Relaxed surfaces of Pt4SnAlGe2 (Cmc21)

Miller indices refer to the conventional cell with roughly a = 7.5 Å, b = 12.6 Å, c = 5.8 Å. A slab's termination, or an adsorbate's site, needn't be the most stable one. Unless it was free, the lattice is the bulk crystal's, which may come from another functional.

A (110) slab (4 Al, 8 Ge, 16 Pt and 4 Sn atoms), relaxed in r2SCAN:
32
Lattice="5.7954 0 0 0 7.3086 0 0 0 26.0933" pbc="T T F"
Sn 1.101 2.603 6.962
Ge 1.852 6.261 7.428
Pt 0.001 0.41 8.268
Pt 2.955 4.129 8.299
Pt 2.871 1.088 8.491
Pt 0.077 4.769 8.484
Ge 4.768 2.585 9.081
Al 3.994 6.251 9.183
Al 1.148 0.892 10.341
Ge 1.8 4.491 10.424
Pt 0.017 6.093 11.137
Pt 2.848 2.37 11.438
Pt 0.005 2.897 11.376
Pt 2.917 6.719 11.43
Ge 4.721 0.872 12.372
Sn 4.059 4.539 12.546
Sn 1.161 6.271 13.547
Ge 1.824 2.63 13.722
Pt 2.903 0.604 14.717
Pt 5.745 1.132 14.655
Pt 0.019 4.091 14.663
Pt 2.915 4.717 14.956
Ge 4.697 6.319 15.67
Al 4.045 2.609 15.752
Al 1.097 4.559 16.911
Ge 1.87 0.917 17.012
Pt 5.769 2.413 17.602
Pt 2.974 6.041 17.609
Pt 2.898 3.092 17.826
Pt 0.057 6.68 17.794
Ge 4.75 4.548 18.665
Sn 3.999 0.898 19.131

A (100) slab (6 Al, 12 Ge, 24 Pt and 6 Sn atoms), relaxed in r2SCAN:
48
Lattice="5.7954 0 0 0 12.5701 0 0 0 25.3814" pbc="T T F"
Ge 4.712 1.95 7.449
Ge 1.814 10.62 7.449
Pt 2.879 0.275 7.561
Pt 5.777 12.295 7.561
Sn 3.93 5.466 8.69
Sn 1.033 7.104 8.69
Al 1.142 1.265 9.003
Pt 2.987 2.905 9.037
Pt 0.09 9.665 9.037
Al 4.04 11.305 9.003
Pt 0.069 3.482 9.184
Pt 2.966 9.088 9.184
Pt 2.937 0.29 10.681
Pt 0.039 12.28 10.681
Ge 1.888 4.294 10.829
Ge 4.786 8.276 10.829
Ge 4.657 2.126 10.86
Ge 1.759 10.444 10.86
Pt 5.763 5.899 10.958
Pt 2.865 6.671 10.958
Sn 1.166 1.035 12.691
Pt 2.985 2.937 12.691
Pt 0.013 3.502 12.691
Al 3.992 5.273 12.691
Al 1.094 7.297 12.691
Pt 2.911 9.068 12.691
Pt 0.087 9.633 12.691
Sn 4.064 11.535 12.691
Pt 5.763 5.899 14.424
Pt 2.865 6.671 14.424
Ge 4.657 2.126 14.521
Ge 1.759 10.444 14.521
Ge 1.888 4.294 14.552
Ge 4.786 8.276 14.552
Pt 2.937 0.29 14.7
Pt 0.039 12.28 14.7
Pt 0.069 3.482 16.197
Pt 2.966 9.088 16.197
Pt 2.987 2.905 16.344
Pt 0.09 9.665 16.344
Al 1.142 1.265 16.378
Al 4.04 11.305 16.378
Sn 3.93 5.466 16.692
Sn 1.033 7.104 16.692
Pt 2.879 0.275 17.82
Pt 5.777 12.295 17.82
Ge 4.712 1.95 17.932
Ge 1.814 10.62 17.932

A (111) slab (6 Al, 12 Ge, 24 Pt and 6 Sn atoms), relaxed in r2SCAN with the first 16 atoms held:
48
Lattice="7.3086 0 0 3.5013 8.6454 0 0 0 26.2936" pbc="T T F"
Sn 6.262 5.446 11.44
Pt 4.736 7.716 11.828
Ge 2.628 5.979 11.936
Pt 2.916 3.278 12.002
Al 6.411 0.329 12.115
Pt 7.893 7.412 12.172
Pt 6.074 2.904 12.27
Ge 2.732 0.864 12.652
Al 8.206 3.062 13.551
Pt 4.909 0.873 14.047
Ge 4.577 3.542 14.137
Pt 6.782 5.158 14.139
Pt 0.527 0.702 14.26
Pt 2.4 4.929 14.287
Sn 4.548 6.634 14.273
Ge 8.182 7.072 14.853
Sn 6.42 1.304 7.09
Ge 2.823 1.962 7.547
Pt 4.935 3.609 7.613
Al 2.712 4.901 7.824
Pt 8.026 3.34 7.924
Ge 6.55 5.513 7.926
Pt 6.684 7.978 7.929
Pt 9.751 7.435 8.147
Al 4.596 7.835 9.164
Pt 8.397 5.555 9.761
Pt 6.807 1.221 9.871
Pt 4.018 5.527 9.933
Ge 8.16 8.317 9.858
Pt 2.433 1.128 10.042
Sn 4.589 2.763 9.995
Ge 8.188 3.176 10.507
Sn 2.72 0.623 15.799
Pt 1.264 2.898 16.088
Ge 6.496 1.328 16.212
Pt 4.34 2.627 16.385
Al 6.372 4.177 16.357
Pt 2.885 7.001 16.358
Pt 6.101 6.74 16.605
Ge 2.629 4.677 17.221
Al 8.18 7.052 17.984
Pt 4.867 4.772 18.236
Pt 7.718 4.634 18.327
Pt 6.253 0.329 18.392
Pt 3.287 0.496 18.389
Ge 4.63 7.392 18.559
Sn 1.099 2.005 18.855
Ge 4.854 2.348 18.977

A (010) slab (4 Al, 8 Ge, 16 Pt and 4 Sn atoms), relaxed in r2SCAN with the first 12 atoms held:
32
Lattice="5.7954 0 0 0 7.46 0 0 0 25.7978" pbc="T T F"
Pt 0.024 2.004 10.918
Pt 0.024 5.456 10.918
Pt 2.922 2.004 11.74
Pt 2.922 5.456 11.74
Sn 1.113 0 12.326
Al 1.081 3.73 12.373
Ge 4.735 1.909 13.425
Ge 4.735 5.551 13.425
Pt 2.879 3.73 14.12
Pt 2.974 0 14.223
Pt 0.076 3.73 14.72
Pt 5.777 0 14.823
Ge 4.027 1.971 7.139
Ge 4.676 5.674 7.104
Pt 2.861 7.257 7.986
Pt 2.88 4.124 8.073
Pt 5.712 0.455 8.255
Pt 5.648 3.489 8.391
Ge 1.117 5.694 8.737
Ge 1.804 1.979 9.072
Al 3.977 3.747 10.263
Sn 4.02 7.441 10.334
Ge 1.781 1.844 15.465
Ge 1.792 5.616 15.457
Al 4.29 0.002 16.734
Sn 3.856 3.727 16.734
Pt 0.002 2.004 17.232
Pt 0.003 5.456 17.206
Pt 2.769 1.536 17.795
Pt 2.774 5.92 17.792
Al 0.899 7.455 18.222
Sn 1.343 3.734 18.849
